Relaxed surfaces of LiMn6O12 (P2/m)

Miller indices refer to the conventional cell with roughly a = 4.5 Å, b = 8.6 Å, c = 4.5 Å, beta = 91.5°. A slab's termination, or an adsorbate's site, needn't be the most stable one. Unless it was free, the lattice is the bulk crystal's, which may come from another functional.

A (10-1) slab (4 Li, 24 Mn and 48 O atoms, net moment 20 μB), relaxed in r2SCAN with the first 31 atoms held:
76
Lattice="6.3012 0 0 0 8.5102 0 0 0 26.7484" pbc="T T F"
O 1.262 0 11.802
Mn 3.184 0 11.942
Mn 0.034 1.451 11.942
O 1.267 2.827 11.853
Mn 3.184 2.845 11.942
Mn 0.034 4.255 11.942
O 1.267 5.683 11.853
Mn 3.184 5.666 11.942
Mn 0.034 7.059 11.942
O 5.101 2.827 12.031
O 5.101 5.683 12.031
O 5.107 0 12.083
O 3.059 1.383 13.205
O 3.123 4.255 13.166
O 3.059 7.127 13.205
Li 1.626 0 13.543
O 0.193 1.383 13.881
O 0.128 4.255 13.92
O 0.193 7.127 13.881
O 4.446 0 15.003
Mn 0.067 0 15.144
Mn 3.218 1.451 15.144
Mn 0.067 2.845 15.144
O 4.452 2.827 15.055
Mn 3.218 4.255 15.144
Mn 0.067 5.666 15.144
O 4.452 5.683 15.055
Mn 3.218 7.059 15.144
O 1.984 2.827 15.233
O 1.984 5.683 15.233
O 1.99 0 15.284
Li 1.023 0 6.561
O 0.06 1.399 7.498
O 0.06 7.111 7.498
O 0.033 4.255 7.574
O 1.939 0 8.433
O 4.382 0 8.522
O 4.363 2.872 8.559
O 4.363 5.638 8.559
Mn 0.038 0 8.661
Mn 3.146 1.453 8.715
O 1.922 2.866 8.688
Mn 6.292 2.854 8.707
O 1.922 5.644 8.688
Mn 6.292 5.656 8.707
Mn 3.146 7.058 8.715
Mn 3.155 4.255 8.881
O 6.197 1.384 10.028
O 6.229 4.255 10.027
O 6.197 7.127 10.028
Li 4.779 0 10.299
O 3.289 1.39 10.747
O 3.246 4.255 10.719
O 3.289 7.12 10.747
O 6.264 1.397 16.327
O 6.264 7.113 16.327
O 6.293 4.255 16.362
Li 4.74 0 16.812
O 3.372 1.385 17.034
O 3.342 4.255 16.999
O 3.372 7.125 17.034
Mn 0.121 4.255 18.159
Mn 3.286 2.846 18.329
O 1.343 2.876 18.339
O 1.343 5.634 18.339
Mn 3.286 5.664 18.329
Mn 0.129 1.44 18.389
Mn 0.129 7.07 18.389
O 1.333 0 18.495
Mn 3.182 0 18.511
O 5.223 2.884 18.488
O 5.223 5.627 18.488
O 5.188 0 18.583
O 3.242 4.255 19.441
O 3.215 1.464 19.519
O 3.215 7.046 19.519

A (101) slab (4 Li, 24 Mn and 48 O atoms, net moment 27.9 μB), relaxed in r2SCAN with the first 31 atoms held:
76
Lattice="6.4034 0 0 0 8.5102 0 0 0 26.5412" pbc="T T F"
O 5.076 1.383 11.727
O 5.076 7.127 11.727
O 5.114 4.255 11.792
Mn 6.337 0 11.866
Mn 3.136 1.451 11.866
Mn 6.337 2.845 11.866
O 1.157 4.255 11.94
Mn 3.136 4.255 11.866
Mn 6.337 5.666 11.866
Mn 3.136 7.059 11.866
O 1.196 1.383 12.004
O 1.196 7.127 12.004
O 3.263 0 13.095
O 3.212 2.827 13.1
O 3.212 5.683 13.1
Li 1.518 0 13.441
O 6.177 0 13.786
O 6.228 2.827 13.781
O 6.228 5.683 13.781
O 1.841 1.383 14.877
O 1.879 4.255 14.942
O 1.841 7.127 14.877
Mn 3.103 0 15.016
Mn 6.304 1.451 15.016
Mn 3.103 2.845 15.016
Mn 6.304 4.255 15.016
Mn 3.103 5.666 15.016
Mn 6.304 7.059 15.016
O 4.326 4.255 15.09
O 4.364 1.383 15.155
O 4.364 7.127 15.155
Li 1.4 0 6.715
O 6.215 0 7.488
O 6.289 2.845 7.528
O 6.289 5.665 7.528
O 1.921 1.405 8.266
O 1.921 7.105 8.266
O 1.952 4.255 8.445
Mn 3.103 0 8.643
Mn 6.361 1.455 8.637
O 4.385 4.255 8.601
Mn 6.361 7.055 8.637
Mn 3.156 2.843 8.75
Mn 6.374 4.255 8.669
Mn 3.156 5.667 8.75
O 4.404 1.394 8.755
O 4.404 7.117 8.755
O 0.123 0 9.964
O 0.073 2.822 9.969
O 0.073 5.688 9.969
Li 4.754 0 10.2
O 3.013 0 10.687
O 3.048 2.839 10.667
O 3.048 5.671 10.667
O 0.013 0 16.185
O 6.372 2.84 16.228
O 6.372 5.67 16.228
Li 4.702 0 16.749
O 2.919 0 16.89
O 2.982 2.821 16.872
O 2.982 5.69 16.872
Mn 6.263 2.836 18.065
Mn 6.263 5.674 18.065
Mn 3.021 1.443 18.248
O 5.044 1.386 18.181
Mn 3.058 4.255 18.176
O 5.045 4.255 18.23
Mn 3.021 7.067 18.248
O 5.044 7.124 18.181
O 1.055 4.255 18.34
Mn 6.366 0 18.366
O 1.098 1.481 18.438
O 1.098 7.029 18.438
O 3.074 0 19.342
O 3.115 2.862 19.309
O 3.115 5.649 19.309

A (11-1) slab (4 Li, 24 Mn and 48 O atoms, net moment 24 μB), relaxed in r2SCAN with the first 29 atoms held:
76
Lattice="6.3012 0 0 3.117 9.0924 0 0 0 26.6086" pbc="T T F"
O 6.494 4.861 11.111
Mn 3.218 1.728 11.282
Li 7.927 6.274 11.282
O 3.059 7.687 11.453
O 4.452 3.096 11.702
Mn 6.368 3.048 11.779
O 1.984 3.033 11.868
O 6.494 7.45 12.085
Mn 3.218 4.352 12.269
O 6.307 1.297 12.428
O 4.446 5.76 12.649
Mn 6.368 5.711 12.78
O 1.99 5.661 12.912
O 3.312 1.032 13.133
Mn 3.218 7.069 13.291
O 6.243 3.972 13.476
O 4.452 8.388 13.693
Mn 6.368 8.373 13.782
O 8.285 8.325 13.859
O 3.377 3.734 14.108
Mn 6.402 0.601 14.279
Li 4.81 5.147 14.279
O 6.243 6.56 14.45
O 1.335 1.969 14.698
Mn 3.251 1.921 14.775
O 5.168 1.906 14.865
O 3.377 6.322 15.082
Mn 6.402 3.225 15.266
O 3.19 0.17 15.424
O 3.247 3.349 7.114
O 1.288 1.618 7.437
O 4.942 1.356 7.725
Li 4.419 8.85 7.669
Mn 3.048 1.739 7.811
O 3.281 6.016 8.125
Mn 6.308 2.725 8.206
O 6.099 8.902 8.427
O 7.512 4.231 8.46
Mn 7.908 8.77 8.469
O 5.083 4.15 8.689
Mn 3.155 4.25 8.672
O 3.327 8.588 9.11
Mn 6.315 5.419 9.191
O 3.04 2.484 9.425
O 7.567 7.032 9.478
Mn 3.309 6.786 9.721
O 5.115 6.793 9.807
O 6.412 2.113 10.166
Mn 6.201 8.16 10.357
O 3.032 5.102 10.462
O 4.429 0.394 10.612
O 1.942 0.338 10.916
Mn 6.373 0.391 10.858
O 7.621 4.602 15.711
O 5.174 4.516 15.922
Mn 3.164 4.617 15.865
O 3.333 9.01 16.015
O 3.161 2.831 16.445
Mn 6.417 5.858 16.485
Mn 3.275 7.27 16.769
O 7.625 7.258 16.787
O 5.205 7.218 16.933
O 6.515 2.51 16.987
Mn 6.398 8.655 17.127
O 3.208 5.532 17.386
Mn 6.439 0.724 17.775
O 4.48 0.802 17.754
O 2.09 0.744 17.868
O 6.59 5.116 18.101
Mn 3.272 2.284 18.159
O 3.208 8.123 18.344
Mn 6.391 3.304 18.567
O 4.576 3.332 18.738
Li 2.118 5.166 18.808
O 1.978 3.288 18.895
O 6.387 1.629 19.286

A (111) slab (4 Li, 24 Mn and 48 O atoms, net moment 27.6 μB), relaxed in r2SCAN with the first 29 atoms held:
76
Lattice="6.4034 0 0 -3.1686 9.0746 0 0 0 26.4509" pbc="T T F"
O 3.06 3.571 11.086
Mn -0.066 0.48 11.259
O 0.094 6.46 11.424
Mn 3.136 1.803 11.748
O 5.114 1.829 11.679
Li -1.65 6.34 11.748
O 1.157 1.777 11.818
O 3.008 6.22 12.072
Mn -0.066 3.126 12.238
O 3.212 0.035 12.41
O -1.328 4.545 12.615
Mn 3.136 4.432 12.722
O 1.196 4.448 12.876
O 3.06 8.873 13.049
Mn -0.066 5.793 13.225
O 3.212 2.714 13.402
O -1.328 7.138 13.575
Mn 3.136 7.154 13.729
O 1.196 7.042 13.836
O -0.175 2.477 14.041
Mn -0.066 8.461 14.213
O 3.263 5.367 14.379
O 1.879 0.735 14.633
Mn -0.099 0.709 14.703
Li 1.518 5.247 14.703
O 4.326 0.684 14.772
O -0.227 5.127 15.027
Mn 3.103 2.032 15.192
O 3.212 8.016 15.365
O -0.006 2.081 7.11
O 4.453 0.35 7.524
O 1.731 0.103 7.705
Li 1.266 7.566 7.684
Mn 6.224 0.486 7.841
O -0.041 4.713 8.126
Mn 3.141 1.468 8.202
O 2.999 7.635 8.299
O 4.381 2.925 8.547
Mn -1.602 7.495 8.463
O 1.925 2.927 8.555
Mn -0.03 2.976 8.671
O 0.105 7.3 9.09
Mn 3.172 4.154 9.212
O -0.069 1.201 9.453
O -1.987 5.77 9.547
O 1.894 5.534 9.628
Mn 0.06 5.478 9.734
O 3.1 0.863 10.134
Mn 2.954 6.885 10.244
O -0.027 3.803 10.43
O -2.005 8.13 10.689
O 1.875 8.267 10.725
Mn 0.038 8.257 10.796
Mn -0.151 3.397 15.732
O 1.847 3.425 15.652
O 4.352 3.314 15.786
O -0.19 7.757 15.959
O -0.072 1.613 16.347
Mn 3.137 4.6 16.446
O 1.844 5.996 16.648
Mn -0.146 6.038 16.749
O 2.978 1.291 16.919
O -2.089 5.981 16.91
Mn 3.069 7.41 17.072
O -0.104 4.287 17.302
Mn -0.133 8.581 17.703
O 1.85 8.628 17.714
O -2.138 8.603 17.8
Mn -0.159 1.049 18.069
O 3.133 3.869 18.069
O -0.089 6.896 18.299
Mn 2.984 2.045 18.505
Li -1.359 3.934 18.625
O 1.144 2.042 18.726
O 4.905 2.055 18.709
O 3.029 0.388 19.24

A (10-1) slab (8 Li, 48 Mn and 96 O atoms, net moment 40 μB), relaxed in r2SCAN:
152
Lattice="8.5102 0 0 0 12.6023 0 0 0 27.086" pbc="T T F"
Li 0 1.043 6.606
O 1.468 6.264 7.52
O 7.042 6.264 7.52
O 1.396 12.586 7.505
O 7.114 12.586 7.505
O 4.255 0.009 7.568
O 4.255 6.293 7.602
O 0 1.963 8.417
Mn 0 6.254 8.527
O 0 8.248 8.479
O 2.88 1.986 8.579
O 5.63 1.986 8.579
O 0 4.397 8.586
O 2.895 8.285 8.59
O 5.615 8.285 8.59
O 0 10.667 8.635
Mn 2.857 0.051 8.697
Mn 5.653 0.051 8.697
Mn 1.453 3.216 8.728
Mn 7.058 3.216 8.728
Mn 2.853 6.35 8.721
Mn 5.657 6.35 8.721
Mn 1.456 9.474 8.709
Mn 7.054 9.474 8.709
O 2.876 10.713 8.733
O 5.634 10.713 8.733
Mn 0 12.465 8.658
O 2.888 4.407 8.772
O 5.623 4.407 8.772
Mn 4.255 3.179 8.984
Mn 4.255 9.485 8.974
O 1.385 0.124 10.011
O 4.255 0.114 10.015
O 7.125 0.124 10.011
O 1.386 6.434 10.014
O 7.124 6.434 10.014
O 4.255 6.421 10.059
Li 0 1.545 10.232
Li 0 7.804 10.247
O 1.389 3 10.782
O 4.255 3.031 10.775
O 7.121 3 10.782
O 1.394 9.302 10.783
O 7.116 9.302 10.783
O 4.255 9.355 10.766
O 0 5.019 11.79
O 2.834 5.024 11.845
O 5.676 5.024 11.845
O 0 11.327 11.791
O 2.836 11.334 11.842
O 5.674 11.334 11.842
Mn 1.453 6.261 11.852
Mn 4.255 6.279 11.903
Mn 7.057 6.261 11.852
Mn 1.452 12.562 11.87
Mn 4.255 12.576 11.901
Mn 7.058 12.562 11.87
O 0 1.186 12.042
O 2.828 1.199 12.042
O 5.682 1.199 12.042
Mn 0 3.09 11.967
Mn 2.806 3.122 12.014
Mn 5.704 3.122 12.014
O 0 7.483 12.05
Mn 0 9.381 11.962
Mn 2.805 9.416 12.012
Mn 5.705 9.416 12.012
O 2.828 7.502 12.055
O 5.683 7.502 12.055
O 4.255 3.183 13.218
O 1.391 9.543 13.248
O 4.255 9.49 13.208
O 7.119 9.543 13.248
O 1.391 3.238 13.252
O 7.119 3.238 13.252
Li 0 4.687 13.544
Li 0 10.966 13.542
O 1.391 6.109 13.839
O 7.119 6.109 13.839
O 1.391 12.415 13.834
O 7.119 12.415 13.834
O 4.255 6.162 13.878
O 4.255 12.469 13.868
O 0 1.864 15.044
O 2.828 1.851 15.044
O 5.682 1.851 15.044
O 0 8.169 15.036
O 2.828 8.15 15.032
O 5.683 8.15 15.032
Mn 2.805 6.236 15.075
Mn 5.705 6.236 15.075
Mn 0 6.271 15.124
Mn 2.806 12.53 15.072
Mn 5.704 12.53 15.072
Mn 0 12.563 15.119
Mn 1.452 3.09 15.216
Mn 4.255 3.076 15.185
Mn 7.058 3.09 15.216
O 2.836 4.318 15.244
O 5.674 4.318 15.244
Mn 1.453 9.391 15.234
Mn 4.255 9.373 15.183
Mn 7.057 9.391 15.234
O 2.834 10.629 15.241
O 5.676 10.629 15.241
O 0 4.325 15.295
O 0 10.633 15.296
O 1.389 0.05 16.304
O 4.255 0.019 16.311
O 7.121 0.05 16.304
O 1.394 6.35 16.303
O 4.255 6.297 16.32
O 7.116 6.35 16.303
Li 0 7.848 16.839
Li 0 1.505 16.854
O 4.255 9.231 17.027
O 1.385 2.926 17.075
O 4.255 2.936 17.071
O 7.125 2.926 17.075
O 1.386 9.218 17.072
O 7.124 9.218 17.072
Mn 4.255 6.167 18.112
Mn 4.255 12.473 18.102
O 2.888 11.246 18.314
O 5.623 11.246 18.314
Mn 2.857 2.999 18.389
Mn 5.653 2.999 18.389
Mn 0 3.187 18.428
O 2.876 4.94 18.353
O 5.634 4.94 18.353
Mn 1.456 6.178 18.377
Mn 7.054 6.178 18.377
Mn 2.853 9.302 18.365
Mn 5.657 9.302 18.365
Mn 1.453 12.436 18.358
Mn 7.058 12.436 18.358
O 2.88 1.064 18.507
O 5.63 1.064 18.507
O 0 4.985 18.451
O 2.895 7.367 18.496
O 5.615 7.367 18.496
O 0 11.255 18.5
O 0 7.404 18.607
Mn 0 9.399 18.559
O 0 1.087 18.669
O 4.255 3.041 19.518
O 4.255 9.36 19.484
O 1.396 3.066 19.581
O 7.114 3.066 19.581
O 1.468 9.388 19.566
O 7.042 9.388 19.566
Li 0 2.007 20.48

A (101) slab (8 Li, 48 Mn and 96 O atoms, net moment 55.8 μB), relaxed in r2SCAN:
152
Lattice="8.5102 0 0 0 12.8067 0 0 0 26.8816" pbc="T T F"
Li 0 11.397 6.594
O 0 0.146 7.443
O 2.854 0.088 7.492
O 5.656 0.088 7.492
O 0 6.437 7.493
O 2.859 6.47 7.527
O 5.651 6.47 7.527
O 1.422 10.869 8.276
O 7.088 10.869 8.276
O 1.472 4.453 8.427
O 7.038 4.453 8.427
Mn 0 3.32 8.512
O 4.255 4.411 8.52
O 4.255 10.821 8.466
Mn 1.458 0.021 8.585
Mn 4.255 0.008 8.636
Mn 7.052 0.021 8.585
O 4.255 1.992 8.638
Mn 1.44 6.368 8.59
Mn 7.07 6.368 8.59
O 4.255 8.405 8.603
Mn 0 9.692 8.614
O 1.39 1.988 8.717
O 7.121 1.988 8.717
Mn 4.255 6.403 8.662
O 1.386 8.387 8.714
O 7.124 8.387 8.714
Mn 2.844 3.221 8.846
Mn 5.667 3.221 8.846
Mn 2.84 9.622 8.795
Mn 5.67 9.622 8.795
O 0 6.252 9.944
O 0 12.673 9.911
O 2.817 12.706 9.927
O 5.693 12.706 9.927
O 2.824 6.309 9.964
O 5.686 6.309 9.964
Li 0 1.668 10.111
Li 0 8.034 10.14
O 2.837 3.326 10.716
O 5.673 3.326 10.716
O 0 3.364 10.719
O 2.833 9.734 10.686
O 5.677 9.734 10.686
O 0 9.762 10.698
O 1.391 1.307 11.678
O 4.255 1.287 11.742
O 7.119 1.307 11.678
O 1.39 7.708 11.689
O 7.12 7.708 11.689
Mn 0 0.044 11.763
Mn 2.841 0.044 11.788
Mn 5.67 0.044 11.788
Mn 0 6.438 11.783
Mn 2.842 6.447 11.794
Mn 5.669 6.447 11.794
O 4.255 7.692 11.757
Mn 1.422 3.237 11.904
Mn 7.088 3.237 11.904
Mn 1.431 9.635 11.89
Mn 7.079 9.635 11.89
Mn 4.255 9.653 11.936
O 4.255 11.618 11.947
Mn 4.255 3.257 11.966
O 1.388 5.187 12.015
O 4.255 5.21 11.983
O 7.122 5.187 12.015
O 1.387 11.595 11.987
O 7.123 11.595 11.987
O 0 9.526 13.138
O 2.821 9.572 13.123
O 5.69 9.572 13.123
O 0 3.119 13.158
O 2.819 3.163 13.151
O 5.692 3.163 13.151
Li 0 11.289 13.427
Li 0 4.884 13.455
O 0 0.248 13.724
O 2.819 0.204 13.731
O 5.692 0.204 13.731
O 0 6.647 13.744
O 2.821 6.602 13.758
O 5.69 6.602 13.758
Mn 4.255 0.11 14.915
O 1.387 4.578 14.895
O 4.255 4.556 14.935
O 7.123 4.578 14.895
Mn 4.255 6.52 14.946
O 1.388 10.987 14.867
O 4.255 10.964 14.899
O 7.122 10.987 14.867
Mn 1.422 0.13 14.978
Mn 7.088 0.13 14.978
Mn 1.431 6.538 14.992
Mn 7.079 6.538 14.992
O 4.255 2.08 15.14
Mn 0 3.323 15.119
Mn 2.841 3.323 15.093
Mn 5.67 3.323 15.093
O 4.255 8.482 15.125
Mn 0 9.736 15.098
Mn 2.842 9.727 15.088
Mn 5.669 9.727 15.088
O 1.391 2.06 15.204
O 7.119 2.06 15.204
O 1.39 8.465 15.192
O 7.12 8.465 15.192
O 0 0.003 16.162
O 2.837 0.041 16.166
O 5.673 0.041 16.166
O 0 6.412 16.184
O 2.833 6.439 16.195
O 5.677 6.439 16.195
Li 0 8.14 16.742
Li 0 1.699 16.771
O 0 9.922 16.937
O 2.824 9.865 16.918
O 5.686 9.865 16.918
O 0 3.501 16.97
O 2.817 3.467 16.955
O 5.693 3.467 16.955
Mn 2.844 0.146 18.036
Mn 5.667 0.146 18.036
Mn 2.84 6.552 18.087
Mn 5.67 6.552 18.087
O 1.39 1.379 18.165
O 4.255 1.375 18.244
O 7.121 1.379 18.165
Mn 4.255 3.359 18.246
O 1.386 7.786 18.167
O 7.124 7.786 18.167
Mn 4.255 9.771 18.22
Mn 1.458 3.346 18.297
Mn 7.052 3.346 18.297
Mn 0 6.481 18.267
O 4.255 7.769 18.279
Mn 1.44 9.805 18.292
Mn 7.07 9.805 18.292
Mn 0 0.047 18.37
O 4.255 5.353 18.416
O 4.255 11.762 18.361
O 1.472 11.721 18.455
O 7.038 11.721 18.455
O 1.422 5.305 18.606
O 7.088 5.305 18.606
O 0 3.22 19.439
O 2.854 3.279 19.39
O 5.656 3.279 19.39
O 0 9.737 19.389
O 2.859 9.703 19.354
O 5.651 9.703 19.354
Li 0 4.777 20.287
